Relaxed structures: Cd3Ti on amorphous Al2O3

The learned potential PET-MAD made the oxide and the electrode by melting and quenching. DFT then relaxed the atoms toward forces of 0.1 eV/Å.

A periodic stack of oxide and electrode (Al58Cd44O87Ti15), relaxed in r2SCAN:
204
Lattice="10.5 0 0 0 10.5 0 0 0 27.4554" pbc="T T T"
O 7.971 7.912 0.062
Al 10.261 2.83 0.412
O 2.278 5.478 0.627
O 7.295 5.181 0.663
Al 0.624 5.861 0.7
O 1.552 2.71 1.085
O 4.684 1.189 1.22
O 9.464 1.395 1.222
O 4.503 4.117 1.242
O 10.21 4.438 1.325
O 6.923 2.733 1.399
O 2.876 9.06 1.369
O 7.067 10.195 1.433
Al 5.285 9.872 1.486
Al 10.33 10.353 1.6
Al 7.784 1.248 1.767
Al 7.665 8.493 1.76
O 0.631 7.22 1.901
Al 5.257 2.67 2.018
Al 3.193 5.041 2.016
O 5.883 8.104 1.959
O 1.254 0.515 2.321
Al 7.353 5.368 2.438
Al 2.201 7.828 2.434
O 9.329 9.111 2.423
O 8.183 6.935 2.643
O 3.473 6.67 2.745
Al 1.727 2.339 2.817
Al 2.81 10.329 2.913
Al 9.956 4.19 3.069
Al 5.125 7.141 3.247
Al 9.811 7.403 3.181
O 4.583 9.991 3.178
O 8.24 4.084 3.29
O 2.512 4.116 3.372
O 5.872 5.542 3.383
O 7.848 1.313 3.493
O 2.979 1.454 3.699
O 0.219 2.742 3.701
O 5.692 2.888 3.706
O 10.308 5.693 3.782
O 1.961 8.959 3.811
Al 7.497 2.871 4.392
Al 5.259 4.235 4.826
O 5.184 8.001 4.797
Al 5.272 9.789 4.822
O 10.249 7.789 4.922
O 10.09 0.043 4.969
Al 8.323 0.417 4.951
Al 2.721 4.586 5.178
Al 0.767 9.2 5.188
Al 10.489 1.806 5.252
O 6.874 10.127 5.343
O 4.178 5.627 5.356
Al 3.149 1.654 5.463
Al 10.42 6.068 5.498
O 8.758 2.104 5.588
O 3.848 3.255 5.612
O 6.803 3.977 5.647
O 3.995 0.088 5.864
O 1.514 1.879 6.008
O 1.394 5.29 6.004
Al 5 6.951 6.228
O 9.217 5.404 6.527
O 1.617 9.243 6.672
Al 7.558 5.031 6.863
O 6.415 6.333 6.973
Al 3.236 9.569 7.198
O 4.144 8.014 7.347
Cd 0.475 4.69 8.181
Cd 6.41 0.092 8.777
Cd 7.581 2.83 8.868
Cd 0.795 8.883 9.103
Ti 4.6 8.192 9.265
Cd 6.485 5.505 9.431
Cd 9.206 0.374 9.51
Cd 3.541 0.325 9.688
Cd 4.656 3.062 9.698
Cd 1.657 2.591 9.904
Cd 1.858 6.331 10.116
Cd 7.827 8.145 10.21
Cd 9.31 5.59 10.386
Ti 2.841 8.552 11.387
Cd 4.859 6.428 11.49
Cd 5.705 9.586 11.528
Cd 9.529 2.45 11.56
Cd 0.993 0.199 11.686
Cd 6.372 1.774 12.14
Cd 7.265 4.543 12.308
Cd 10.369 7.516 12.397
Cd 8.593 10.172 12.42
Cd 4.276 3.766 12.634
Ti 3.718 0.401 13.097
Cd 1.722 2.738 13.123
Cd 10.171 4.73 13.15
Ti 2.383 6.139 13.191
Cd 7.356 7.492 13.354
Ti 4.495 8.297 13.742
Ti 1.833 8.724 14.005
Cd 8.446 2.129 14.392
Ti 6.4 10.238 14.43
Cd 5.385 5.64 14.571
Cd 0.58 0.662 14.839
Cd 5.553 2.513 14.88
Cd 9.284 8.852 14.918
Ti 2.975 4.289 15.29
Ti 0.568 6.429 15.305
Cd 8.225 5.27 15.387
Ti 3.825 9.806 15.703
Cd 0.246 3.46 15.764
Ti 3.061 7.189 15.791
Ti 3.018 1.806 15.973
Ti 6.237 8.002 16.21
Ti 1.082 8.986 16.839
Cd 5.928 0.29 17.277
Cd 7.986 2.37 17.312
Cd 9.15 7.242 17.418
Cd 8.626 10 17.45
Cd 4.578 5.741 17.623
Cd 0.307 1.325 17.738
Cd 5.164 3.041 17.687
Ti 2.417 3.613 18.144
Cd 1.482 6.319 18.056
Cd 7.221 5.14 18.342
Cd 2.948 0.531 18.382
Cd 10.058 4.225 18.461
Cd 3.65 8.328 18.453
Cd 0.512 9.247 19.614
O 2.873 3.512 20.156
Al 2.89 5.307 20.236
Al 8.737 3.903 20.786
O 7.169 4.657 20.782
O 3.981 8.328 20.8
O 7.054 9.739 20.979
O 9.627 7.733 21.141
O 8.605 2.116 21.165
O 4.289 5.676 21.257
O 1.794 6.344 21.306
O 0.585 2.727 21.388
Al 5.478 8.926 21.408
O 6.478 7.374 21.54
O 0.702 0.067 21.56
Al 2.294 2.702 21.598
Al 6.018 5.641 21.574
Al 8.053 8.305 21.569
Al 7.451 0.863 21.72
Al 0.121 6.535 21.939
Al 10.065 1.351 22.023
O 9.803 4.922 21.971
Al 3.193 7.27 22.037
O 6.099 1.643 22.371
O 3.025 1.282 22.464
O 8.793 0.122 22.708
Al 1.941 10.326 22.735
O 2.251 8.58 22.888
O 4.993 9.766 22.864
Al 0.32 3.798 22.97
O 2.126 3.946 22.954
Al 4.651 1.437 23.26
O 6.433 5.373 23.373
O 8.049 8.125 23.352
O 10.317 2.213 23.594
O 3.624 6.439 23.593
O 4.673 3.316 23.73
Al 3.452 4.65 23.844
O 0.364 6.839 23.771
Al 6.943 6.946 24.059
Al 8.732 9.614 24.166
Al 6.321 3.793 24.271
Al 1.291 8.333 24.402
O 1.209 10.192 24.406
O 7.723 2.703 24.455
Al 5.48 9.593 24.517
O 10.169 4.421 24.638
O 5.545 7.828 24.765
O 4.731 0.689 24.93
O 7.139 10.048 24.87
Al 9.568 2.761 25.105
Al 9.805 6.067 25.054
O 9.893 8.657 25.167
O 9.252 0.747 25.429
Al 7.532 1.173 25.359
O 7.98 6.331 25.399
Al 4.035 6.845 25.369
O 3.402 5.094 25.553
O 2.677 8.11 25.766
Al 0.463 0.307 25.933
O 6.071 4.126 26.04
O 0.609 2.199 26.292
O 3.813 2.654 26.621
Al 4.883 1.152 26.737
O 6.59 1.662 26.699
O 10.363 6.595 26.722
O 2.205 0.344 26.759
O 8.896 3.236 26.766
Al 4.442 4.474 26.84
O 5.13 6.368 26.817
Al 9.585 8.233 26.845
Al 6.931 6.472 26.953
Al 2.245 2.084 27.059
Al 3.048 9.33 27.067
O 4.767 9.789 27.12
Al 7.218 3.464 27.255
O 10.473 9.665 27.414

A periodic stack of oxide and electrode (Al58Cd44O87Ti15), relaxed in r2SCAN:
204
Lattice="10.5 0 0 0 10.5 0 0 0 28.3172" pbc="T T T"
Al 0.454 0.881 0.019
Al 8.601 9.113 0.004
O 6.285 3.819 0.215
O 3.597 4.615 0.31
O 8.96 4.789 0.321
Al 2.809 6.239 0.319
O 4.047 1.731 0.498
O 6.146 6.307 0.512
Al 5.798 2.17 0.608
Al 2.874 3.02 0.749
Al 3.558 10.492 0.822
O 1.128 6.486 0.865
O 1.773 10.331 0.912
Al 1.04 8.508 1.044
Al 5.615 8.016 1.14
Al 7.373 5.14 1.159
Al 10.112 5.686 1.369
O 3.851 7.268 1.415
O 9.747 8.581 1.367
O 10.269 1.599 1.631
O 4.957 9.844 1.718
O 8.66 6.432 2.164
O 6.125 1.812 2.277
O 2.375 2.955 2.438
O 8.056 10.136 2.446
Al 0.576 2.829 2.607
O 0.242 4.576 2.563
O 6.586 7.987 2.605
Al 6.316 0.06 2.733
O 1.777 8.311 2.72
Al 8.431 8.341 2.709
O 7.248 4.461 2.765
Al 3.178 7.193 3.105
Al 9.308 0.845 3.181
O 2.646 5.555 3.476
Al 6.596 3.041 3.623
Al 8.007 5.805 3.829
Al 3.046 3.837 3.91
O 7.95 1.812 3.977
O 0.042 1.978 4.015
O 4.741 3.321 4.178
Al 0.778 5.397 4.213
Al 0.99 8.793 4.233
O 10.092 9.887 4.188
O 6.011 9.914 4.303
O 8.361 7.659 4.359
O 4.21 7.824 4.408
Al 6.077 8.019 4.4
O 6.358 6.195 4.637
O 9.5 5.258 4.698
O 0.935 7.108 4.908
O 1.508 3.9 4.957
O 7.154 3.745 5.308
O 2.133 9.525 5.344
Al 0.525 2.486 5.627
Al 7.882 2.09 5.79
O 3.137 2.004 5.923
Al 3.525 8.552 5.9
Al 4.727 2.736 5.96
Al 9.845 10.222 6.048
Al 6.127 10.281 6.05
Al 6.344 5.133 6.062
O 8.241 0.367 6.239
O 6.085 1.596 6.176
Al 8.207 7.685 6.163
O 6.639 8.486 6.195
O 9.448 3.044 6.349
O 0.677 0.882 6.385
Al 9.266 4.82 6.425
Al 2.554 0.461 6.526
O 4.362 9.957 6.506
O 9.81 8.461 6.57
O 7.881 5.962 6.739
O 4.967 4.314 6.773
Al 0.835 7.26 6.784
O 2.679 7.459 7.008
O 0.149 5.647 7.164
Cd 3.52 4.735 8.621
Ti 2.618 7.464 8.977
Ti 0.617 5.615 9.139
Cd 2.469 10.49 9.189
Cd 0.023 8.6 9.297
Cd 1.577 2.683 9.497
Cd 9.064 3.116 9.642
Cd 8.256 5.871 9.845
Cd 9 0.264 10.3
Cd 5.388 6.392 10.38
Cd 4.728 9.196 10.386
Cd 6.65 2.53 11.45
Cd 2.603 5.782 11.418
Ti 10.447 6.971 11.632
Cd 1.15 9.904 11.705
Cd 3.879 1.091 11.898
Cd 0.261 4.175 12.002
Cd 7.697 7.746 12.004
Cd 4.259 3.846 12.67
Cd 6.961 10.415 12.743
Cd 7.97 4.92 12.765
Cd 9.497 1.48 12.95
Cd 4.736 8.362 13.127
Cd 1.959 7.683 13.506
Cd 1.8 2.328 13.689
Ti 9.709 9.228 13.877
Ti 9.92 6.617 14.286
Cd 2.422 10.24 14.323
Cd 6.795 2.973 14.511
Ti 1.878 5.101 14.534
Ti 9.93 3.592 14.781
Cd 5.014 5.832 14.765
Cd 7.013 8.094 14.848
Cd 5.187 0.454 14.947
Ti 8.061 0.558 15.485
Cd 4.029 3.201 15.549
Ti 0.052 0.733 15.859
Cd 7.789 5.383 15.88
Ti 3.941 8.254 15.937
Ti 1.184 8.232 16.253
Ti 9.276 8.316 16.462
Ti 1.402 3.058 16.632
Ti -0.001 5.503 16.576
Cd 3.026 0.413 16.993
Cd 2.873 5.801 17.134
Ti 9.209 2.772 17.194
Cd 6.155 9.503 17.333
Cd 6.262 2.042 17.359
Cd 5.661 6.632 17.756
Cd 8.74 0.154 18.261
Cd 3.595 2.985 18.498
Cd 8.404 5.486 18.725
Cd 3.076 8.5 18.706
Cd 0.93 1.221 18.846
Cd 0.223 7.546 18.877
Cd 0.817 4.396 19.056
Cd 5.995 4.114 19.419
Cd 7.823 8.188 19.443
Cd 8.588 2.785 19.93
O 3.594 9.09 20.986
O 1.288 0.586 21.053
Al 0.415 7.195 21.439
O 6.551 7.793 21.451
O 10.292 2.916 21.564
O 1.303 5.678 21.813
Al 4.88 8.235 21.821
Al 2.228 9.847 21.827
O 5.911 3.605 21.941
Al 10.395 1.202 21.986
O 4.323 6.395 21.979
O 9.413 10.289 22.004
Al 0.578 4.141 22.524
Al 5.538 5.19 22.528
O 9.421 7.444 22.483
O 1.459 8.298 22.48
Al 2.884 5.523 22.722
Al 7.644 7.364 22.729
O 2.28 3.798 22.998
O 7.093 1.099 23.24
Al 9.478 9.124 23.23
O 5.126 9.414 23.19
Al 5.983 2.466 23.27
O 2.384 0.151 23.473
O 6.864 5.944 23.508
O 10.149 4.763 23.805
O 7.812 8.752 23.842
O 10.084 1.528 23.876
O 4.45 4.619 23.87
O 4.473 1.782 24.003
O 2.809 6.483 24.24
Al 1.744 7.963 24.214
Al 6.698 10.086 24.159
Al 3.23 3.039 24.292
Al 3.996 10.337 24.257
Al 8.376 1.835 24.409
O 7.162 3.266 24.469
O 0.216 9.434 24.507
Al 0.934 0.646 24.781
Al 7.033 4.958 25.009
O 1.889 2.107 25.174
Al 10.21 5.699 25.203
O 2.943 8.951 25.178
O 0.554 7.213 25.334
Al 3.883 5.57 25.385
O 7.928 0.425 25.454
O 5.426 10.14 25.484
O 3.083 4.076 25.893
O 8.509 5.388 25.88
O 5.596 5.304 26.107
Al 0.164 8.835 26.286
Al 1.586 3.304 26.413
O 8.864 2.607 26.532
O 0.358 4.566 26.512
O 0.648 0.197 26.583
Al 3.065 8.428 26.815
Al 8.145 1.133 27.019
Al 9.194 4.207 27.013
O 3.547 6.686 27.02
O 9.201 8.301 26.973
Al 5.765 10.021 27.182
O 1.498 8.398 27.591
O 6.483 1.082 27.724
O 4.1 9.559 27.69
Al 5.258 5.12 27.846
O 1.496 2.54 28.041
O 9.136 0.292 28.157
O 6.753 8.921 28.222

A periodic stack of oxide and electrode (Al58Cd44O87Ti15), relaxed in r2SCAN:
204
Lattice="10.5 0 0 0 10.5 0 0 0 27.8614" pbc="T T T"
O 4.77 2.301 0.054
O 4.114 5.228 0.215
O 10.358 7.274 0.157
O 6.124 10.298 0.179
O 6.939 3.982 0.32
Al 5.986 8.606 0.409
Al 5.262 3.932 0.6
O 0.564 1.556 0.673
O 7.686 8.078 0.8
Al 0.717 3.327 0.871
Al 5.867 1.208 1.077
Al 2.55 5.174 1.077
O 0.635 9.467 1.196
O 4.541 8.304 1.312
Al 8.057 3.467 1.533
O 7.529 1.705 1.745
O 2.317 3.529 1.719
O 9.802 3.842 1.792
Al 0.443 7.74 1.923
O 1.783 6.47 1.952
Al 0.92 0.465 2.082
O 4.939 3.92 2.368
O 4.855 1.306 2.539
O 9.395 6.858 2.628
Al 7.811 7.653 2.587
O 6.254 6.781 2.674
O 2.439 0.915 2.821
Al 3.493 2.67 2.775
Al 8.211 0.568 2.945
O 7.731 4.544 2.89
Al 4.709 7.667 2.895
O 9.991 0.575 3.091
Al 6.067 5.062 3.189
O 7.653 9.369 3.194
Al 9.435 5.15 3.382
Al 3.926 0.163 3.503
O 3.825 6.322 3.592
O 1.082 8.089 3.708
Al 2.017 6.476 3.778
O 4.493 9.064 3.996
O 0.596 5.316 4.122
O 2.987 3.244 4.411
O 8.066 1.21 4.572
Al 9.994 0.727 4.901
O 5.909 5.145 4.896
O 7.713 7.333 4.901
Al 7.736 9.048 5.028
O 3.974 0.896 5.089
O 0.018 2.403 5.097
O 8.798 4.826 5.195
Al 0.396 8.702 5.277
O 9.349 9.605 5.362
Al 4.237 5.877 5.505
O 1.116 10.373 5.458
Al 1.556 3.143 5.551
O 2.433 6.164 5.558
Al 7.341 5.822 5.737
Al 4.068 2.622 5.812
Al 0.735 5.859 5.914
Al 4.878 8.994 5.869
O 6.473 9.984 5.891
Al 7.106 1.289 6.073
Al 9.427 3.444 6.118
O 5.062 7.3 6.117
Al 2.631 0.371 6.207
O 5.779 2.428 6.348
O 0.139 7.386 6.339
O 4.184 4.337 6.53
O 0.554 4.246 6.631
O 2.484 2.094 6.652
O 3.488 9.501 6.813
O 8.441 2.214 6.887
Al 5.696 3.963 7.432
O 7.115 5.074 7.362
Cd 2.825 8.069 8.591
Cd 8.416 8.281 8.671
Cd 1.043 4.313 9.123
Cd 8.182 2.301 9.19
Cd 6.331 10.33 9.344
Cd 4.327 5.651 9.444
Ti 7.312 5.076 9.485
Cd 3.414 0.557 9.693
Cd 5.195 2.715 9.808
Cd 0.731 9.181 10.162
Cd 0.816 1.72 10.312
Cd 9.867 6.502 10.322
Cd 6.469 7.536 10.723
Cd 8.901 0.237 10.954
Ti 9.66 3.907 11.214
Cd 2.184 5.753 11.359
Cd 3.955 8.609 11.536
Ti 7.201 2.816 11.854
Cd 5.051 4.883 12.126
Cd 6.523 10.285 12.342
Cd 2.156 0.207 12.407
Ti 7.886 5.533 12.369
Cd 8.983 8.291 12.507
Cd 4.419 2.082 12.655
Cd 1.6 3.114 12.821
Cd 1.672 8.008 13.104
Cd 9.958 1.023 13.388
Ti 0.008 5.741 13.393
Cd 5.955 7.55 13.658
Cd 8.862 3.565 14.104
Cd 2.987 5.446 14.239
Cd 4.638 10.288 14.515
Cd 6.787 1.776 14.682
Cd 6.154 4.781 14.913
Ti 8.518 6.717 14.984
Ti 10.377 9.123 15.019
Ti 1.907 0.724 15.191
Cd 7.573 9.621 15.284
Cd 0.989 3.621 15.535
Cd 3.037 8.293 15.73
Cd 4.01 2.803 15.765
Ti 0.622 6.667 16.076
Ti 9.705 1.273 16.195
Ti 9.034 4.592 16.75
Cd 6.056 7.402 16.774
Cd 3.792 5.543 17.028
Ti 9.002 8.004 17.175
Ti 1.112 9.62 17.31
Cd 3.829 0.239 17.461
Cd 7.126 1.957 17.499
Cd 1.485 1.92 17.891
Cd 6.468 4.784 18.043
Cd 1.305 4.728 18.346
Ti 3.625 7.95 18.549
Cd 6.278 9.736 18.485
Cd 9.199 10.451 18.666
Ti 9.482 2.912 18.913
Cd 0.67 7.679 19.073
Cd 9.101 5.854 19.167
O 3.778 7.704 20.555
O 5.55 10.198 20.845
O 9.025 2.972 20.902
O 2.207 4.983 20.986
Al 2.645 6.58 21.379
Al 4.303 9.174 21.449
O 6.184 2.662 21.465
O 1.082 7.474 21.517
O 1.008 2.223 21.579
Al 7.629 3.753 21.58
O 2.699 10.052 21.592
Al 6.406 0.88 21.747
O 7.513 5.546 21.742
Al 8.908 6.727 21.67
Al 1.144 9.193 21.825
O 10.384 10.424 21.807
Al 9.817 1.729 21.976
O 3.405 2.501 21.969
Al 1.96 3.653 21.982
O 8.119 0.808 22.11
O 8.314 8.275 22.148
Al 2.302 1.145 22.189
Al 4.841 3.332 22.418
O 4.886 5.053 22.458
Al 8.88 9.786 22.6
Al 6.433 5.434 23.133
O 4.671 8.658 23.108
O 2.712 6.686 23.197
O 9.811 6.296 23.256
O 5.68 0.685 23.368
O 7.367 3.829 23.462
Al 0.964 7.06 23.54
O 0.983 8.825 23.58
O 9.932 2.428 23.688
O 1.912 3.786 23.808
O 1.766 0.875 23.858
Al 4.154 7.167 24.097
O 4.824 3.189 24.277
O 6.049 6.698 24.271
O 9.275 10.08 24.311
Al 5.064 9.8 24.493
Al 8.557 3.086 24.593
Al 5.815 1.806 24.726
Al 1.105 2.328 24.726
Al 0.567 10.18 24.672
Al 3.337 4.028 24.898
Al 9.486 5.979 24.997
O 6.74 9.373 25.218
O 7.527 1.708 25.303
O 0.671 6.466 25.313
O 3.854 5.691 25.361
O 3.918 8.56 25.399
O 9.124 4.402 25.537
Al 6.815 7.627 25.525
O 4.717 0.741 25.602
Al 8.15 10.494 25.603
O 0.299 1.186 25.865
O 8.486 7.243 25.92
O 2.651 2.75 25.97
O 1.003 9.272 26.163
Al 2.674 9.008 26.636
Al 3.614 1.459 26.78
Al 4.18 6.546 26.891
O 5.75 7.378 26.929
Al 1.035 6.452 27.015
O 9.091 9.926 27.037
Al 0.432 0.107 27.331
O 2.601 7.301 27.251
O 2.73 0.097 27.392
Al 8.976 8.175 27.446
O 1.251 4.812 27.726

A periodic stack of oxide and electrode (Al58Cd44O87Ti15), relaxed in r2SCAN:
204
Lattice="10.5 0 0 0 10.5 0 0 0 28.75" pbc="T T T"
Al 3.638 1.691 0.185
O 4.545 3.219 0.209
Al 1.967 5.96 0.349
O 5.601 7.947 0.358
O 5.006 0.375 0.537
Al 9.184 5.77 0.461
Al 4.353 9.236 0.596
Al 9.751 10.075 0.694
Al 6.175 3.621 0.751
O 8.569 4.066 0.765
Al 6.718 0.446 0.937
O 0.332 5.488 0.893
O 9.77 1.295 1.025
O 8.109 6.913 1.047
O 1.113 10.02 0.969
O 7.072 2.144 1.057
O 2.134 7.554 1.154
Al 1.143 1.292 1.488
Al 6.487 6.848 1.512
O 5.701 5.212 1.601
Al 8.822 2.563 1.846
O 2.956 1.708 2.008
O 2.473 4.971 1.957
O 9.405 9.142 2.132
O 3.915 9.299 2.338
O 0.215 2.977 2.517
Al 0.764 4.675 2.455
Al 4.118 5.164 2.506
O 6.724 10.104 2.567
Al 2.771 7.979 2.736
Al 7.952 8.873 3.096
O 4.089 6.807 3.192
O 6.749 7.524 3.165
O 0.73 0.585 3.304
O 8.075 2.375 3.414
Al 0.096 9.457 3.431
Al 3.591 2.364 3.507
Al 5.11 10.087 3.45
O 4.475 3.94 3.722
O 10.462 5.323 3.805
O 5.043 1.316 3.891
O 1.456 8.357 3.873
Al 0.541 2.121 4.12
Al 5.395 7.346 4.333
Al 6.799 1.846 4.462
O 2.136 2.917 4.45
O 9.113 9.048 4.467
O 5.091 8.982 4.795
Al 5.101 4.304 5.434
O 5.716 5.98 5.386
O 2.296 6.111 5.373
O 7.359 0.587 5.542
Al 10.013 5.397 5.464
O 10.214 1.787 5.591
O 6.419 3.154 5.622
Al 1.435 7.591 5.575
Al 2.21 4.397 5.656
O 8.402 5.037 6.039
O 10.243 7.099 5.967
Al 9.043 8.408 6.126
Al 8.856 0.917 6.343
O 0.567 4.189 6.319
O 3.721 3.963 6.4
O 7.497 7.769 6.535
Al 7.05 6.115 6.639
O 1.605 8.886 6.722
Al 7.575 3.67 6.918
O 9.503 9.88 7.017
Cd 5.838 9.641 7.085
Al 0.07 2.734 7.315
O 8.706 2.418 7.406
O 0.87 1.203 7.83
O 6.582 4.845 7.751
Al 0.664 9.926 7.805
Cd 3.618 3.014 8.422
Cd 2.413 7.882 8.851
Cd 3.997 0.106 9.131
Ti 1.561 1.397 9.671
Cd 0.841 4.168 9.742
Cd 5.493 8.255 9.737
Cd 6.19 5.341 10.73
Cd 3.16 5.797 10.743
Cd 10.407 9.736 10.713
Cd 3.802 2.704 11.201
Cd 7.684 0.05 11.431
Cd 0.51 6.887 11.366
Cd 8.982 4.847 11.544
Cd 8.16 7.728 11.501
Ti 2.665 8.997 11.488
Cd 9.882 2.062 11.572
Cd 4.989 0.127 12.175
Cd 6.594 2.679 12.364
Ti 5.125 7.511 12.429
Ti 1.838 0.87 12.512
Ti 1.467 3.811 12.646
Ti 4.508 4.763 13.062
Ti 2.637 6.831 13.356
Ti 0.821 8.926 13.586
Cd 7.24 5.954 13.784
Cd 9.275 0.408 13.924
Cd 9.028 3.497 14.132
Cd 10.299 6.157 14.173
Cd 6.828 9.026 14.248
Ti 3.517 9.191 14.232
Cd 3.807 1.934 14.292
Ti 0.94 2.042 14.84
Ti 4.732 6.834 15.132
Cd 5.911 3.626 15.227
Cd 2.662 4.624 15.177
Cd 9.385 8.738 15.827
Cd 7.769 1.533 16.033
Ti 1.87 7.438 15.998
Cd 5.246 0.04 16.273
Cd 1.878 10.313 16.346
Cd 0.162 4.24 16.553
Cd 7.878 4.972 16.67
Cd 6.878 7.688 17.07
Cd 2.813 2.735 17.314
Ti 4.816 5.282 17.409
Cd 10.306 1.483 17.532
Ti 4.008 8.221 17.461
Cd 9.898 6.761 17.752
Cd 5.866 2.583 18.124
Cd 2.147 5.589 18.204
Cd 3.518 0.377 18.891
Cd 8.007 0.607 19.089
Cd 1.665 8.492 19.066
Cd 6.908 5.301 19.403
Cd 5.905 9.259 19.529
Cd 4.369 6.805 19.844
Ti 4.067 3.891 19.939
O 8.958 5.883 20.414
O 2.539 3.69 20.854
Cd 5.403 1.322 21.073
O 0.505 8.445 21.216
Al 9.755 7.217 21.319
Al 9.701 4.625 21.401
O 10.445 3.018 21.573
O 0.308 5.844 22.033
Al 1.67 2.835 22.095
O 8.505 0.826 22.306
Al 4.923 5.219 22.253
O 6.468 6.201 22.344
O 8.494 8.094 22.259
O 8.423 4.01 22.542
O 1.905 1.203 22.553
Al 9.18 2.342 22.645
Al 1.192 8.918 22.752
O 3.54 6.243 22.926
Al 8.719 9.753 22.944
Al 1.796 5.768 23.007
O 2.88 9.3 22.98
Al 3.409 0.679 23.281
Al 7.021 7.623 23.328
Al 7.269 5.012 23.392
O 1.75 4.05 23.487
O 5.77 4.173 23.687
O 10.38 9.704 23.692
O 1.431 7.344 23.838
Al 3.568 7.869 23.847
O 5.351 8.081 23.893
O 3.72 2.375 24.087
O 7.41 9.357 24.099
O 9.569 2.372 24.379
O 7.792 6.317 24.499
O 4.287 10.479 24.735
Al 5.297 2.819 24.773
Al 5.79 9.573 24.791
Al 2.782 3.731 25.001
O 6.717 1.875 25.224
O 10.236 5.335 25.359
Al 10.353 3.568 25.485
O 2.44 5.548 25.486
Al 0.004 9.653 25.454
Al 8.387 1.64 25.559
Al 0.978 6.677 25.56
O 3.238 8.108 25.634
O 10.105 7.894 25.71
Al 8.831 6.591 25.935
O 1.433 2.898 25.951
O 4.335 3.722 26.018
O 9.011 0.015 26.076
O 1.427 10.395 26.183
Al 3.643 9.842 26.389
O 5.497 9.281 26.557
O 9.058 2.917 26.677
Al 3.279 6.62 26.695
O 5.082 6.341 26.836
O 7.695 7.816 26.83
Al 1.872 1.465 26.927
O 3.571 1.044 27.162
Al 5.99 7.752 27.286
Al 8.557 9.259 27.31
O 1.538 7.058 27.448
Al 4.738 4.535 27.507
O 8.89 5.593 27.467
Al 8.218 3.994 27.724
O 6.507 4.191 27.834
O 3.287 5.405 28.12
O 10.14 8.979 28.079
O 3.179 9.097 28.062
Al 1.457 8.672 28.521
O 1.773 1.92 28.632
O 7.929 10.108 28.725
